Relaxed structures from a DFT study of these cases:
- N on O's site with added F near the interface of amorphous SiO2 on amorphous InGaZnO4 (model 2)
- N on O's site near the interface of amorphous SiO2 on amorphous InGaZnO4 (model 2)

They can include metastable forms and reference structures, such as a clean host or a free molecule. Learned potentials proposed many of the starting structures, and made any amorphous part.

A periodic cell (FGa20In20NO149Si35Zn20, charge +2, net moment 2 μB), relaxed in r2SCAN:
246
Lattice="11 0 0 0 11 0 0 0 26.7144" pbc="T T T"
O 4.708 3.206 0.024
In 10.959 9.042 0.004
O 3.447 9.091 0.048
In 8.397 5.881 0.118
Zn 8.999 1.188 0.236
O 6.971 1.524 0.202
Zn 10.714 3.546 0.61
O 7.192 4.031 0.596
O 6.624 6.956 0.718
Zn 5.846 0.21 0.899
O 6.737 9.52 0.89
O 9.713 10.549 0.966
Ga 2.51 10.517 1.068
Zn 2.663 7.582 1.19
O 9.69 7.793 1.23
Zn 2.348 2.54 1.735
O 3.922 6.263 1.726
O 4.204 0.031 1.76
O 9.561 2.431 1.834
O 1.449 9.159 1.812
O 1.025 4.078 2.02
O 9.079 5.356 2.107
O 1.603 0.834 2.156
In 8.453 9.236 2.203
Zn 10.7 6.601 2.33
Zn 10.557 0.707 2.424
In 7.889 3.47 2.574
In 5.705 6.671 2.591
O 1.456 6.831 2.991
O 3.466 3.295 3.061
In 2.801 5.237 3.182
O 6.615 2.028 3.376
O 7.456 7.66 3.43
Ga 4.572 10.252 3.418
O 8.95 10.796 3.515
Ga 1.674 8.588 3.623
O 6.755 5.094 3.665
O 3.574 8.733 3.725
In 0.035 3.555 3.759
Ga 8.494 6.02 3.828
O 6.363 10.193 3.783
Zn 4.831 2.385 4.022
Zn 1.933 0.807 4.22
O 0.173 1.604 4.287
Ga 7.396 0.666 4.365
O 9.15 4.09 4.402
O 10.043 6.805 4.434
O 3.871 0.606 4.465
O 4.439 6.229 4.474
O 0.958 9.98 4.641
Zn 10.093 0.046 5.133
O 1.535 4.621 5.094
Zn 6.912 8.69 5.101
Ga 5.762 5.144 5.343
Ga 3.754 7.682 5.497
O 8.629 1.321 5.628
O 4.619 3.615 5.645
O 1.851 7.754 5.593
In 0.296 6.325 6.035
O 5.044 8.986 6.005
Ga 2.789 3.583 6.094
O 6.718 6.789 6.144
O 8.347 9.562 6.091
O 6.163 0.987 6.262
O 2.404 1.762 6.284
In 8.993 3.238 6.362
In 4.314 0.051 6.471
O 7.058 4.277 6.46
Ga 1.145 9.451 6.474
O 10.982 10.913 6.938
O 9.603 5.335 7.068
Zn 7.838 0.416 7.248
Zn 6.098 2.723 7.237
O 4.032 6.637 7.156
Ga 0.879 1.459 7.337
O 10.859 2.976 7.322
Ga 7.825 5.869 7.305
O 2.726 9.873 7.302
Zn 5.621 7.749 7.506
O 10.955 8.296 7.497
Ga 9.178 8.908 7.541
O 2.817 4.028 7.885
O 8.034 2.311 8.138
O 1.098 6.081 8.225
Ga 2.971 5.827 8.386
Zn 10.946 4.506 8.463
O 8.414 7.479 8.456
O 4.466 0.594 8.579
O 8.486 10.219 8.734
Zn 3.339 2.352 8.796
O 1.623 1.405 9.026
O 5.369 3.082 9.033
O 7.154 5.463 9.03
O 5.529 8.748 9.071
In 3.627 9.664 9.161
Ga 0.71 7.749 9.266
O 2.651 7.687 9.641
Ga 8.623 2.721 9.81
Ga 5.762 4.664 9.869
Ga 8.73 6.224 9.886
Zn 10.001 10.699 9.896
O 9.518 4.445 10.008
O 3.981 5.422 10.059
O 0.531 9.499 10.055
In 7.246 9.044 10.155
O 10.03 1.613 10.257
In 5.385 1.292 10.357
Ga 0.792 2.141 10.471
O 10.526 6.894 10.497
O 1.335 3.925 10.696
O 3.595 2.36 10.936
O 7.339 2.122 11.052
O 3.568 10.575 11.051
Ga 3.55 7.087 11.247
Ga 3.149 4.172 11.319
O 7.988 7.254 11.262
O 6.226 10.567 11.336
Zn 10.982 5.121 11.411
O 8.896 9.896 11.427
O 6.263 4.802 11.611
In 1.608 10.155 11.716
O 5.255 7.674 11.806
O 1.131 1.21 11.995
O 2.604 5.79 12.313
In 7.812 0.537 12.377
In 9.617 8.186 12.384
O 2.758 8.419 12.395
In 4.646 9.549 12.565
In 6.724 6.429 12.84
Zn 6.217 3.431 12.916
O 4.098 3.674 12.979
N 10.57 3.717 12.987
F 10.802 6.449 13.042
In 2.745 1.863 13.121
O 0.347 9.132 13.336
Zn 1.536 7.336 13.435
O 6.269 1.663 13.565
O 9.743 3.135 13.755
O 2.283 10.826 13.829
O 8.284 7.503 13.932
O 7.594 4.657 13.983
O 8.499 10.943 14.138
In 3.398 5.146 14.266
O 5.291 10.373 14.268
O 5.196 6.393 14.394
Si 1.048 10.079 14.557
O 2.15 3.248 14.71
Si 5.545 0.85 14.789
Si 8.716 3.969 14.898
O 4.08 1.621 15.042
O 10.935 0.049 15.17
O 2.164 6.608 15.164
Si 9.378 10.649 15.422
Si 8.184 7.906 15.524
O 8.093 2.767 15.73
Si 5.304 7.337 15.74
O 6.615 8.256 15.741
O 1.522 9.066 15.717
O 9.743 4.8 15.842
O 4.039 8.332 15.777
O 9.267 9.064 15.774
Si 3.153 2.709 15.86
Si 2.529 7.888 16.145
O 6.301 0.971 16.212
O 4.087 4.053 16.178
O 8.427 6.771 16.636
O 8.865 0.448 16.719
Si 7.715 1.56 16.747
O 5.193 6.305 16.987
O 2.46 2.098 17.13
Si 9.36 5.605 17.236
Si 4.783 4.83 17.477
O 2.445 7.587 17.703
O 6.053 4.011 17.94
O 10.53 6.242 18.149
O 8.56 4.606 18.199
O 0.447 0.838 18.295
O 7.667 2.095 18.259
Si 1.729 1.824 18.542
O 3.673 4.835 18.621
Si 7.41 3.615 18.73
O 1.233 3.215 19.186
Si 2.517 7.938 19.288
O 9.803 9.769 19.277
O 2.838 1.096 19.472
Si 10.715 0.099 19.551
O 2.973 9.456 19.555
Si 10.797 6.573 19.744
O 1.065 7.561 19.86
O 3.59 7.011 20.038
Si 3.755 5.419 20.147
O 7.302 3.717 20.317
O 9.786 1.162 20.357
O 9.604 7.428 20.445
Si 2.538 10.78 20.384
O 0.053 5.156 20.505
Si 1.166 3.974 20.622
Si 9.221 8.997 20.626
O 0.94 10.702 20.553
O 5.202 5.185 20.752
O 2.587 4.679 20.963
O 7.63 9.072 20.974
Si 6.387 4.382 21.476
O 0.923 2.835 21.745
Si 9.314 0.605 21.815
O 9.784 10 21.833
O 3.227 10.953 21.816
O 7.695 0.558 21.921
Si 7.143 10.037 22.216
O 5.716 3.183 22.314
O 5.547 9.93 22.258
O 7.216 5.423 22.353
O 9.986 1.521 22.956
Si 4.315 10.685 22.97
Si 0.413 2.267 23.169
O 9.55 5.002 23.42
O 8.713 7.408 23.358
O 4.884 1.048 23.635
Si 8.184 5.88 23.561
Si 5.241 2.614 23.723
O 7.745 9.738 23.699
O 1.339 1.234 24.035
O 3.874 3.349 24.249
O 0.428 3.496 24.202
O 3.67 9.799 24.152
O 0.889 6.013 24.287
Si 8.787 8.68 24.36
Si 10.723 4.902 24.499
O 6.411 2.914 24.815
O 3.204 7.279 24.818
O 10.236 9.176 24.799
O 7.519 5.665 24.989
Si 3.918 8.668 25.275
Si 2.003 6.36 25.405
O 5.522 8.441 25.395
Si 1.147 1.281 25.657
Si 3.401 3.526 25.777
O 8.092 8.224 25.786
O 2.664 4.946 25.978
O 10.198 4.924 26.058
O 10.736 1.865 26.198
O 2.334 2.344 26.3
O 1.447 10.813 26.264
Si 6.329 2.985 26.433
Si 6.655 8.299 26.514
O 1.263 7.169 26.599

A periodic cell (FGa20In20NO149Si35Zn20, charge +2, net moment 2 μB), relaxed in r2SCAN:
246
Lattice="11 0 0 0 11 0 0 0 26.7144" pbc="T T T"
O 4.711 3.219 0.023
O 3.452 9.103 0.046
In 10.963 9.055 0
In 8.4 5.892 0.112
Zn 9.003 1.202 0.233
O 6.975 1.537 0.201
Zn 10.72 3.559 0.606
O 7.196 4.044 0.593
O 6.628 6.968 0.715
Zn 5.851 0.22 0.894
O 6.744 9.531 0.886
O 9.719 10.564 0.962
Ga 2.516 10.53 1.065
Zn 2.668 7.595 1.188
O 9.696 7.808 1.227
Zn 2.353 2.554 1.733
O 3.928 6.276 1.723
O 4.21 0.045 1.757
O 9.566 2.445 1.831
O 1.454 9.172 1.809
O 1.031 4.093 2.017
O 9.084 5.371 2.101
O 1.61 0.848 2.153
In 8.46 9.25 2.199
Zn 10.707 6.615 2.324
Zn 10.564 0.721 2.42
In 7.895 3.485 2.57
In 5.71 6.686 2.588
O 1.462 6.845 2.989
O 3.47 3.308 3.061
In 2.808 5.252 3.179
O 6.623 2.043 3.375
O 7.461 7.675 3.426
Ga 4.579 10.268 3.415
O 8.959 10.809 3.513
Ga 1.681 8.603 3.619
O 6.761 5.109 3.661
O 3.582 8.748 3.722
In 0.042 3.57 3.756
Ga 8.5 6.035 3.821
O 6.37 10.208 3.778
Zn 4.838 2.401 4.02
Zn 1.941 0.824 4.217
O 0.181 1.619 4.282
Ga 7.405 0.679 4.361
O 9.156 4.106 4.396
O 10.049 6.822 4.426
O 3.879 0.621 4.463
O 4.446 6.245 4.472
O 0.967 9.997 4.636
Zn 10.102 0.064 5.13
O 1.542 4.638 5.091
Zn 6.918 8.705 5.097
Ga 5.769 5.16 5.34
Ga 3.762 7.698 5.494
O 8.636 1.335 5.624
O 4.627 3.631 5.642
O 1.859 7.77 5.59
In 0.303 6.343 6.024
O 5.051 9.002 6.002
Ga 2.797 3.6 6.093
O 6.725 6.803 6.143
O 8.351 9.577 6.089
O 6.171 1.002 6.263
O 2.413 1.779 6.279
In 8.998 3.252 6.354
In 4.321 0.069 6.47
O 7.065 4.292 6.457
Ga 1.154 9.47 6.469
O 10.992 10.932 6.934
O 9.61 5.354 7.057
Zn 7.848 0.433 7.247
Zn 6.108 2.738 7.236
O 4.04 6.654 7.154
Ga 0.889 1.478 7.334
O 10.867 2.994 7.308
Ga 7.83 5.882 7.303
O 2.734 9.887 7.3
Zn 5.629 7.766 7.503
O 10.961 8.313 7.487
Ga 9.183 8.92 7.537
O 2.826 4.046 7.884
O 8.047 2.331 8.134
O 1.105 6.098 8.225
Zn 10.945 4.526 8.441
Ga 2.981 5.844 8.386
O 8.418 7.492 8.454
O 4.475 0.606 8.579
O 8.498 10.234 8.731
Zn 3.353 2.37 8.799
O 1.634 1.434 9.022
O 5.377 3.093 9.032
O 7.168 5.468 9.03
O 5.543 8.762 9.071
In 3.638 9.677 9.158
Ga 0.724 7.776 9.251
O 2.665 7.696 9.636
Ga 8.639 2.74 9.807
Ga 5.774 4.672 9.871
Ga 8.738 6.239 9.885
Zn 10.018 10.711 9.891
O 9.542 4.468 10.007
O 0.562 9.527 10.033
O 3.993 5.432 10.061
O 10.041 1.626 10.25
In 7.261 9.058 10.154
In 5.398 1.3 10.359
Ga 0.8 2.152 10.474
O 10.534 6.938 10.483
O 1.355 3.928 10.72
O 3.613 2.368 10.942
O 7.353 2.131 11.041
O 3.587 10.581 11.05
Ga 3.562 7.096 11.244
Ga 3.171 4.18 11.326
O 7.996 7.262 11.266
O 6.246 10.577 11.338
Zn 0.046 5.186 11.352
O 8.918 9.905 11.423
O 6.273 4.804 11.615
In 1.625 10.156 11.714
O 5.268 7.681 11.802
O 1.147 1.204 11.984
O 2.61 5.802 12.31
In 7.835 0.557 12.371
In 9.619 8.19 12.391
O 2.77 8.425 12.393
In 4.665 9.556 12.56
In 6.728 6.433 12.844
Zn 6.212 3.445 12.937
O 10.626 3.63 12.909
O 4.103 3.687 12.988
F 10.809 6.406 13.01
In 2.742 1.869 13.124
O 0.355 9.112 13.339
Zn 1.538 7.336 13.427
O 6.271 1.665 13.557
N 9.776 3.184 13.669
O 2.277 10.828 13.828
O 8.298 7.494 13.939
O 7.561 4.67 14.014
O 8.482 10.915 14.132
In 3.394 5.156 14.272
O 5.284 10.379 14.272
O 5.185 6.408 14.388
Si 1.046 10.077 14.557
O 2.151 3.256 14.711
Si 5.546 0.856 14.784
Si 8.718 3.978 14.892
O 4.081 1.629 15.036
O 10.923 0.048 15.151
O 2.158 6.621 15.162
Si 9.37 10.643 15.417
Si 8.185 7.905 15.53
O 8.102 2.77 15.726
Si 5.302 7.345 15.738
O 6.615 8.263 15.729
O 1.52 9.078 15.727
O 9.732 4.816 15.85
O 4.037 8.339 15.787
O 9.27 9.06 15.781
Si 3.156 2.716 15.859
Si 2.525 7.897 16.149
O 6.301 0.982 16.207
O 4.09 4.059 16.177
O 8.861 0.447 16.711
Si 7.718 1.566 16.742
O 8.412 6.78 16.654
O 5.201 6.31 16.982
O 2.463 2.104 17.128
Si 9.354 5.614 17.246
Si 4.789 4.837 17.475
O 2.44 7.588 17.706
O 6.056 4.013 17.939
O 8.562 4.611 18.212
O 10.525 6.254 18.155
O 0.448 0.847 18.294
O 7.671 2.098 18.256
Si 1.731 1.833 18.54
O 3.678 4.846 18.618
Si 7.412 3.616 18.732
O 1.236 3.225 19.183
Si 2.517 7.946 19.289
O 9.804 9.777 19.278
O 2.84 1.104 19.471
Si 10.716 0.108 19.55
O 2.973 9.464 19.552
Si 10.797 6.582 19.748
O 1.066 7.571 19.865
O 3.592 7.021 20.039
Si 3.76 5.428 20.145
O 7.3 3.712 20.319
O 9.788 1.172 20.357
Si 2.539 10.789 20.382
O 0.057 5.165 20.507
O 9.606 7.438 20.451
Si 1.17 3.984 20.62
Si 9.223 9.007 20.628
O 0.942 10.711 20.552
O 5.208 5.195 20.748
O 2.592 4.687 20.96
O 7.632 9.084 20.975
Si 6.389 4.389 21.474
O 0.928 2.843 21.742
Si 9.317 0.616 21.815
O 9.785 10.011 21.834
O 3.228 10.961 21.814
O 7.698 0.57 21.922
Si 7.145 10.049 22.216
O 5.712 3.195 22.314
O 7.222 5.429 22.348
O 5.55 9.942 22.258
O 9.99 1.533 22.956
Si 4.316 10.696 22.969
Si 0.418 2.278 23.166
O 9.556 5.014 23.416
O 8.715 7.419 23.354
O 4.882 1.059 23.635
Si 8.188 5.889 23.556
Si 5.24 2.624 23.723
O 7.747 9.749 23.699
O 1.343 1.245 24.034
O 3.874 3.361 24.249
O 0.434 3.509 24.199
O 3.671 9.809 24.15
O 0.895 6.026 24.285
Si 8.791 8.69 24.357
Si 10.729 4.915 24.495
O 6.412 2.924 24.814
O 3.21 7.289 24.818
O 10.24 9.186 24.795
O 7.522 5.673 24.983
Si 3.923 8.679 25.273
Si 2.007 6.372 25.404
O 5.527 8.454 25.393
Si 1.151 1.293 25.655
Si 3.404 3.538 25.777
O 8.097 8.232 25.783
O 2.666 4.958 25.979
O 10.202 4.936 26.053
O 10.74 1.878 26.195
O 2.338 2.356 26.299
O 1.451 10.825 26.262
Si 6.332 2.997 26.431
Si 6.66 8.31 26.511
O 1.267 7.182 26.597

A periodic cell (FGa20In20NO149Si35Zn20), relaxed in r2SCAN:
246
Lattice="11 0 0 0 11 0 0 0 26.7144" pbc="T T T"
In 10.986 9.057 0.034
In 8.455 5.835 0.108
Zn 9.024 1.185 0.213
O 6.985 1.506 0.159
O 3.536 9.051 0.183
Zn 10.746 3.526 0.588
O 7.241 4.016 0.568
O 6.763 6.949 0.756
O 6.778 9.524 0.884
Zn 5.889 0.221 0.971
O 9.732 10.56 0.964
Ga 2.536 10.534 1.089
Zn 2.655 7.569 1.235
O 9.719 7.808 1.247
O 3.957 6.235 1.643
Zn 2.37 2.543 1.703
O 4.214 0.095 1.775
O 9.55 2.432 1.775
O 1.408 9.199 1.788
O 1.038 4.081 1.992
O 1.607 0.859 2.142
O 9.114 5.338 2.095
In 8.477 9.24 2.231
Zn 10.711 6.587 2.332
Zn 10.556 0.731 2.423
In 7.895 3.453 2.577
In 5.717 6.664 2.552
O 1.491 6.848 2.917
O 3.535 3.323 2.951
In 2.831 5.238 3.139
O 6.59 2.011 3.324
O 7.465 7.662 3.428
Ga 4.542 10.289 3.44
O 8.929 10.828 3.504
O 6.752 5.086 3.612
Ga 1.608 8.616 3.606
O 3.516 8.773 3.643
In 0.037 3.614 3.745
O 6.343 10.206 3.725
Ga 8.487 6.01 3.809
Zn 4.814 2.397 4.01
Zn 1.892 0.853 4.247
O 0.137 1.652 4.235
Ga 7.352 0.673 4.374
O 9.137 4.084 4.384
O 4.43 6.267 4.357
O 10.061 6.775 4.39
O 3.827 0.643 4.473
O 0.891 10.039 4.59
O 1.534 4.636 5.043
Zn 10.062 0.116 5.133
Zn 6.853 8.7 5.079
Ga 5.709 5.16 5.291
Ga 3.704 7.731 5.381
O 1.785 7.81 5.496
O 8.591 1.351 5.611
O 4.551 3.652 5.582
O 4.986 9.037 5.914
In 0.269 6.32 6.037
Ga 2.744 3.603 6.111
O 6.633 6.772 6.067
O 8.286 9.594 6.051
O 6.116 0.994 6.204
O 2.321 1.796 6.29
In 9.002 3.243 6.384
O 7.028 4.246 6.351
Ga 1.075 9.508 6.422
In 4.252 0.11 6.503
O 3.957 6.655 6.934
O 10.953 10.982 6.923
O 9.556 5.312 7.043
Zn 7.776 0.397 7.234
Zn 6.087 2.731 7.223
Ga 7.753 5.839 7.221
O 2.651 9.919 7.258
Ga 0.845 1.5 7.44
O 10.841 3.032 7.416
Zn 5.511 7.741 7.439
O 10.862 8.331 7.387
Ga 9.044 8.872 7.519
O 2.805 4.097 7.874
O 7.964 2.259 8.084
O 1.087 6.093 8.076
Ga 2.984 5.924 8.281
O 8.294 7.397 8.297
O 4.352 0.684 8.591
Zn 10.859 4.574 8.625
O 8.309 10.137 8.725
Zn 3.243 2.529 8.929
O 7.077 5.341 8.913
O 5.383 8.827 8.936
O 5.363 3.083 8.985
O 1.58 1.448 9.137
Ga 0.669 7.79 9.091
In 3.521 9.783 9.162
O 2.537 7.807 9.479
O 4.262 5.881 9.661
Ga 8.498 2.646 9.776
Ga 8.545 6.139 9.776
Ga 5.633 4.67 9.853
O 9.304 4.344 10.046
O 10.425 6.689 10.038
Zn 9.74 10.608 9.979
O 9.889 1.501 10.137
O 0.241 9.374 10.072
In 6.957 9.071 10.202
In 5.225 1.439 10.429
Ga 0.6 1.98 10.598
O 3.637 2.748 10.896
O 0.842 3.75 11.045
Ga 3.659 7.09 11.013
O 7.292 2.123 11.11
O 7.834 7.26 11.061
O 3.35 10.632 11.057
O 5.97 10.676 11.274
N 10.617 6.578 11.521
O 8.586 9.861 11.487
O 6.209 4.777 11.602
O 5.224 7.951 11.726
In 1.443 9.996 11.662
Ga 2.604 3.913 11.835
Zn 10.241 4.653 11.917
O 2.855 5.706 11.964
O 0.78 0.922 12.082
O 2.659 8.297 12.214
In 9.477 8.174 12.322
Zn 1.344 6.856 12.424
In 7.5 0.41 12.508
In 6.541 6.559 12.614
Zn 7.038 3.448 12.7
In 4.329 9.669 12.693
O 8.771 4.284 13.341
O 0.219 9.002 13.251
O 2.383 3.337 13.537
O 6.242 1.929 13.577
F 0.431 5.808 13.816
O 8.153 7.508 13.796
O 8.918 0.471 13.937
O 2.295 10.488 13.902
In 1.339 1.543 13.984
O 5.649 10.513 14.047
O 10.779 3.001 14.332
O 5.719 5.967 14.348
Si 1.068 9.595 14.519
Si 5.635 0.98 14.758
Si 9.424 3.745 14.758
In 1.398 4.416 15.071
O 4.129 1.363 15.228
O 0.131 10.777 15.184
O 3.913 7.734 15.26
Si 9.477 10.793 15.258
Si 8.043 7.966 15.363
Si 5.338 6.978 15.523
O 8.944 9.292 15.5
O 8.262 2.969 15.568
O 1.425 8.448 15.56
O 6.472 8.143 15.696
O 1.823 2.464 15.887
O 10.047 4.815 15.904
O 6.561 1.066 16.095
O 2.125 5.936 16.157
Si 2.571 7.46 16.17
Si 3.385 2.33 16.286
O 4.109 3.779 16.276
O 8.618 6.892 16.406
O 9.143 0.667 16.568
Si 7.945 1.744 16.596
O 5.218 6.142 16.902
Si 9.427 5.723 17.138
Si 4.753 4.706 17.44
O 2.914 7.973 17.661
O 3.317 1.734 17.776
O 6.011 3.928 18.049
O 7.917 2.26 18.12
O 8.464 4.841 18.064
O 10.547 6.344 18.118
O 0.845 0.761 18.463
O 3.692 4.896 18.632
Si 7.476 3.718 18.658
Si 2.117 1.743 18.856
O 1.501 3.198 19.214
Si 2.747 8.051 19.252
O 9.922 9.799 19.289
Si 10.92 0.061 19.608
O 1.238 7.621 19.644
Si 10.958 6.648 19.667
O 3.154 9.537 19.721
Si 3.877 5.476 20.132
O 3.72 7.071 20.074
O 2.898 1.163 20.15
O 7.479 3.783 20.267
O 9.977 1.167 20.352
O 0.253 5.219 20.396
O 9.816 7.481 20.488
Si 1.345 4.03 20.607
Si 9.34 9.024 20.64
O 5.349 5.235 20.681
O 0.995 10.521 20.709
Si 2.592 10.68 20.707
O 2.747 4.736 21.022
O 7.737 9.073 20.972
Si 6.535 4.448 21.408
Si 9.41 0.646 21.789
O 0.986 2.938 21.752
O 7.787 0.586 21.861
O 9.836 10.034 21.867
Si 7.248 10.064 22.198
O 3.161 10.618 22.187
O 5.858 3.273 22.28
O 7.335 5.505 22.299
O 5.649 9.953 22.291
O 10.045 1.59 22.931
Si 4.46 10.675 23.113
Si 0.48 2.327 23.153
O 9.63 5.036 23.399
O 8.815 7.46 23.36
O 4.986 1.138 23.52
Si 8.274 5.932 23.537
Si 5.338 2.693 23.667
O 7.829 9.789 23.698
O 1.392 1.268 24.003
O 3.959 3.404 24.199
O 0.501 3.532 24.214
O 0.941 6.062 24.265
Si 8.869 8.73 24.365
Si 10.792 4.938 24.489
O 3.994 9.968 24.475
O 6.492 2.952 24.786
O 3.199 7.404 24.798
O 10.313 9.233 24.811
O 7.599 5.703 24.956
Si 2.049 6.419 25.386
Si 4.021 8.667 25.41
O 5.582 8.257 25.469
Si 1.215 1.298 25.629
Si 3.461 3.569 25.725
O 8.17 8.265 25.781
O 2.744 5.004 25.91
O 10.263 4.938 26.044
O 10.792 1.852 26.174
O 2.381 2.398 26.247
O 1.554 10.838 26.234
Si 6.374 2.979 26.403
Si 6.753 8.279 26.543
O 1.29 7.185 26.59
O 4.758 3.228 26.686

A periodic cell (FGa20In20NO149Si35Zn20, charge +1, net moment 1 μB), relaxed in r2SCAN:
246
Lattice="11 0 0 0 11 0 0 0 26.7144" pbc="T T T"
In 10.994 9.053 0.024
In 8.465 5.835 0.1
Zn 9.036 1.184 0.205
O 6.998 1.508 0.159
O 3.546 9.043 0.179
Zn 10.765 3.525 0.564
O 7.253 4.013 0.564
O 6.769 6.939 0.756
Zn 5.886 0.207 0.921
O 6.775 9.511 0.882
O 9.736 10.558 0.962
Ga 2.547 10.525 1.077
Zn 2.662 7.561 1.223
O 9.729 7.804 1.244
Zn 2.386 2.537 1.685
O 3.96 6.229 1.652
O 4.227 0.089 1.761
O 9.581 2.439 1.788
O 1.42 9.192 1.785
O 1.058 4.083 1.974
O 1.618 0.852 2.135
O 9.127 5.337 2.097
In 8.48 9.231 2.216
Zn 10.721 6.585 2.324
Zn 10.571 0.716 2.409
In 5.724 6.66 2.55
In 7.904 3.453 2.563
O 1.492 6.842 2.932
O 3.508 3.299 2.994
In 2.829 5.228 3.128
O 6.61 2.011 3.327
O 7.472 7.656 3.426
Ga 4.555 10.279 3.42
O 8.941 10.808 3.506
O 6.76 5.081 3.611
Ga 1.619 8.611 3.597
In 0.023 3.588 3.694
O 3.527 8.764 3.652
O 6.351 10.194 3.738
Ga 8.497 6.009 3.803
Zn 4.834 2.383 3.997
Zn 1.905 0.842 4.217
O 0.148 1.641 4.239
Ga 7.373 0.661 4.352
O 9.145 4.073 4.384
O 4.434 6.248 4.371
O 10.06 6.778 4.412
O 3.838 0.633 4.455
O 0.908 10.027 4.59
O 1.526 4.616 5.04
Zn 10.081 0.104 5.122
Zn 6.863 8.691 5.08
Ga 5.728 5.146 5.282
Ga 3.714 7.718 5.382
O 1.79 7.798 5.517
O 8.597 1.322 5.615
O 4.575 3.63 5.597
O 4.99 9.019 5.928
In 0.295 6.287 6.022
Ga 2.751 3.563 6.059
O 6.651 6.776 6.067
O 8.29 9.566 6.086
O 6.115 0.986 6.209
O 2.326 1.765 6.284
In 9.013 3.214 6.371
O 7.051 4.244 6.352
Ga 1.1 9.501 6.419
In 4.258 0.102 6.477
O 10.954 10.963 6.92
O 9.589 5.274 7.039
O 3.955 6.649 6.958
Zn 7.764 0.369 7.223
Zn 6.073 2.731 7.209
Ga 7.788 5.837 7.186
O 2.664 9.938 7.263
Ga 0.848 1.479 7.426
Zn 5.519 7.722 7.443
O 10.824 2.994 7.461
O 10.909 8.369 7.465
Ga 9.081 8.868 7.544
O 2.764 4.044 7.835
O 7.939 2.242 8.079
O 1.105 6.117 8.124
Ga 2.974 5.838 8.238
O 8.437 7.332 8.307
O 4.358 0.725 8.587
Zn 10.862 4.563 8.619
O 8.312 10.115 8.745
Zn 3.217 2.5 8.906
O 6.933 5.467 8.858
O 5.406 8.84 8.923
O 5.355 3.11 8.98
O 1.562 1.39 9.143
Ga 0.693 7.826 9.129
In 3.564 9.832 9.152
O 2.506 7.981 9.589
O 4.136 5.866 9.7
Ga 8.438 2.643 9.77
Ga 5.561 4.702 9.84
Ga 8.436 6.086 9.761
O 9.211 4.365 10.037
Zn 9.697 10.64 10.017
O 10.573 6.563 10.121
O 9.84 1.523 10.161
In 6.943 9.109 10.217
O 0.063 9.253 10.311
In 5.191 1.494 10.441
Ga 0.569 1.966 10.573
O 3.599 2.845 10.874
O 0.766 3.746 11.005
Ga 3.59 7.134 11.022
O 7.949 7.302 11.049
O 7.242 2.16 11.127
O 3.36 10.683 11.058
O 5.946 10.719 11.277
O 6.245 4.847 11.548
N 10.575 6.494 11.482
O 8.523 9.924 11.52
O 5.242 7.957 11.675
In 1.488 10.016 11.669
Ga 2.516 3.98 11.806
Zn 10.186 4.559 11.95
O 2.639 5.801 11.929
O 0.746 0.913 12.064
In 9.556 8.3 12.252
O 2.731 8.36 12.307
In 7.456 0.47 12.542
In 6.602 6.615 12.586
Zn 6.962 3.509 12.713
In 4.395 9.712 12.665
Zn 1.432 7.021 12.847
O 0.311 8.871 13.321
O 8.73 4.292 13.352
O 2.324 3.401 13.511
O 6.206 1.986 13.604
O 8.257 7.52 13.725
F 0.33 5.801 13.815
O 8.909 0.488 13.934
O 2.276 10.548 13.885
In 1.331 1.574 13.95
O 5.672 10.557 14.05
O 10.74 2.996 14.273
O 5.737 5.948 14.274
Si 1.104 9.635 14.562
Si 5.614 1.019 14.779
Si 9.397 3.725 14.757
In 1.335 4.414 15.102
O 4.099 1.38 15.223
O 0.113 10.794 15.155
O 3.963 7.713 15.258
Si 8.106 7.947 15.303
Si 9.462 10.805 15.253
Si 5.385 6.938 15.48
O 8.969 9.29 15.473
O 8.24 2.956 15.568
O 6.528 8.1 15.608
O 1.526 8.545 15.633
O 1.794 2.475 15.865
O 10.066 4.755 15.922
O 6.531 1.088 16.119
O 2.096 5.99 16.07
Si 2.633 7.478 16.193
Si 3.353 2.339 16.29
O 4.071 3.79 16.289
O 8.685 6.868 16.331
O 9.118 0.657 16.571
Si 7.929 1.744 16.615
O 5.297 6.09 16.851
Si 9.426 5.699 17.134
Si 4.756 4.7 17.446
O 3.013 7.908 17.692
O 3.282 1.722 17.765
O 8.394 4.858 18.018
O 7.928 2.267 18.132
O 5.971 3.874 18.078
O 10.536 6.301 18.127
O 0.825 0.754 18.463
O 3.691 4.974 18.616
Si 7.456 3.718 18.665
Si 2.095 1.733 18.861
O 1.495 3.198 19.206
Si 2.76 8.042 19.274
O 9.91 9.789 19.292
Si 10.909 0.048 19.615
O 1.23 7.632 19.588
Si 10.964 6.642 19.668
O 3.154 9.54 19.71
O 2.885 1.158 20.149
Si 3.881 5.482 20.147
O 3.686 7.074 20.16
O 7.497 3.801 20.269
O 9.973 1.157 20.36
O 0.286 5.228 20.409
O 9.823 7.472 20.489
Si 1.357 4.018 20.61
Si 9.337 9.012 20.646
O 5.365 5.238 20.657
O 0.991 10.505 20.705
Si 2.587 10.673 20.708
O 2.776 4.689 21.019
O 7.735 9.057 20.979
Si 6.543 4.459 21.407
O 0.982 2.927 21.748
Si 9.406 0.635 21.797
O 7.783 0.575 21.865
O 9.834 10.024 21.872
Si 7.243 10.052 22.201
O 3.158 10.61 22.186
O 5.862 3.284 22.275
O 7.333 5.521 22.299
O 5.644 9.943 22.287
O 10.045 1.579 22.938
Si 4.46 10.672 23.108
Si 0.478 2.318 23.151
O 9.629 5.029 23.393
O 8.831 7.457 23.364
O 4.988 1.139 23.503
Si 8.279 5.933 23.535
Si 5.343 2.692 23.657
O 7.821 9.78 23.702
O 1.398 1.264 24
O 3.965 3.402 24.196
O 0.502 3.526 24.212
O 0.944 6.058 24.258
Si 8.872 8.73 24.365
Si 10.795 4.934 24.479
O 4.003 9.972 24.478
O 6.496 2.945 24.78
O 3.199 7.404 24.791
O 10.312 9.246 24.811
O 7.602 5.702 24.954
Si 2.052 6.415 25.377
Si 4.026 8.663 25.401
O 5.585 8.244 25.462
Si 1.224 1.291 25.624
Si 3.469 3.568 25.72
O 8.178 8.258 25.784
O 2.749 5.001 25.908
O 10.269 4.938 26.037
O 10.801 1.846 26.175
O 2.391 2.393 26.247
O 1.56 10.831 26.231
Si 6.382 2.978 26.396
Si 6.756 8.267 26.536
O 1.294 7.178 26.587
O 4.766 3.228 26.687
